Relaxed point defects in Bi2TeSe2 (R-3m)

Each is one defect in a periodic cell, named by the atoms that it adds and removes. Nearby atoms may have rearranged, and its site needn't be the most stable one. Unless it was free, the lattice is the bulk crystal's, which may come from another functional.

One Se vacancy (Bi24Se23Te12), relaxed in r2SCAN+D4:
59
Lattice="6.3612 -11.018 0 2.1204 8.5696 10.0306 -6.3612 -18.3633 0" pbc="T T T"
Te 2.15 -18.35 0
Te -0.02 -14.702 0.025
Te 4.231 -14.716 0.006
Te -2.094 -10.999 0
Te 2.094 -11.014 0.006
Bi 4.181 -12.277 1.98
Bi 0.009 -19.564 2.113
Bi -2.151 -15.933 2.102
Bi 2.104 -15.911 2.129
Bi -0.004 -12.258 2.129
Bi -4.216 -12.246 2.113
Bi -2.109 -8.563 2.131
Bi 6.356 -8.576 2.092
Bi 2.112 -1.225 2.092
Bi 2.157 -8.601 2.176
Bi 4.224 -4.907 2.191
Bi -0.009 -4.85 2.176
Se 0.033 -24.467 3.601
Se -2.089 -20.792 3.601
Se 2.133 -20.805 3.604
Se -4.286 -17.165 3.613
Se -0.021 -17.154 3.615
Se -2.144 -13.478 3.615
Se 2.111 -13.472 3.605
Se 0.013 -9.802 3.632
Se 4.246 -9.783 3.598
Se -2.121 -6.106 3.632
Se 2.152 -6.103 3.639
Se 0.011 -2.45 3.598
Se 2.101 -18.396 6.407
Se 0.002 -14.689 6.383
Se 4.234 -14.671 6.439
Se -2.158 -11.018 6.407
Se 2.134 -11.034 6.439
Se 0.012 -7.339 6.406
Se 6.339 -3.686 6.429
Se 4.199 0 6.434
Se 2.1 3.637 6.434
Se 4.282 -7.382 6.453
Se 2.109 -3.618 6.453
Bi -0.041 -19.597 7.926
Bi 2.105 -15.955 7.883
Bi -2.108 -15.908 7.881
Bi -4.269 -12.273 7.926
Bi -0.042 -12.235 7.883
Bi -2.112 -8.565 7.889
Bi 2.158 -8.561 7.883
Bi 0.026 -4.868 7.883
Bi 4.219 -4.91 7.902
Bi 1.961 -1.019 7.88
Bi 0.098 2.208 7.88
Bi 4.17 -12.283 8.021
Te 2.141 -13.454 9.932
Te -0.001 -17.127 10.018
Te -2.11 -13.473 10.018
Te 0.001 -9.798 10.026
Te -2.124 -6.118 10.026
Te 8.48 -2.449 10.026
Te 2.134 1.232 10.003

One Te vacancy (Bi24Se24Te11), relaxed in r2SCAN+D4:
59
Lattice="6.3612 -11.018 0 2.1204 8.5696 10.0306 -6.3612 -18.3633 0" pbc="T T T"
Te 2.119 -18.361 0
Te 0 -14.691 0
Te 4.255 -14.665 0.008
Te -2.119 -11.02 0
Te 2.15 -11.018 0.008
Te 4.258 -7.375 0
Te 0.006 -7.342 0.023
Te 2.103 -3.643 0
Bi -0.028 -19.568 2.097
Bi -2.109 -15.908 2.118
Bi 2.153 -15.89 2.097
Bi -4.238 -12.276 2.097
Bi 0.038 -12.226 2.097
Bi 4.383 -12.16 2.092
Bi 6.367 -8.681 2.115
Bi -2.14 -8.581 2.124
Bi 2.114 -8.57 2.114
Bi -0.003 -4.902 2.114
Bi 4.215 -4.912 2.079
Bi 2.027 -1.164 2.115
Se -0.007 -24.575 3.536
Se -2.202 -20.773 3.536
Se 2.243 -13.396 3.525
Se 2.093 -20.828 3.587
Se 0.008 -17.129 3.592
Se -2.107 -13.465 3.592
Se 0.003 -9.796 3.608
Se 4.26 -9.784 3.648
Se -2.121 -6.117 3.608
Se 2.113 -6.125 3.613
Se 0.019 -2.436 3.648
Se -4.231 -17.133 3.657
Se 2.102 -18.375 6.383
Se 0.007 -14.686 6.418
Se 4.241 -14.694 6.422
Se -2.14 -11.028 6.383
Se 2.117 -11.016 6.422
Se 4.228 -7.347 6.438
Se 2.113 -3.683 6.438
Se 6.351 -3.678 6.373
Se 0.028 0.016 6.444
Se -0.122 -7.416 6.506
Se 4.323 -0.039 6.494
Se 2.128 3.763 6.494
Bi 0.093 -19.648 7.915
Bi 2.124 -15.91 7.916
Bi 0.006 -12.242 7.916
Bi 4.261 -12.231 7.907
Bi -4.247 -12.131 7.915
Bi -2.263 -8.652 7.938
Bi 2.083 -8.585 7.934
Bi 6.359 -8.535 7.934
Bi -0.033 -4.922 7.934
Bi 4.23 -4.903 7.913
Bi 2.149 -1.244 7.934
Bi -2.095 -15.9 7.952
Te 2.114 -13.47 10.008
Te -0.029 -9.794 10.023
Te -2.135 -6.147 10.023
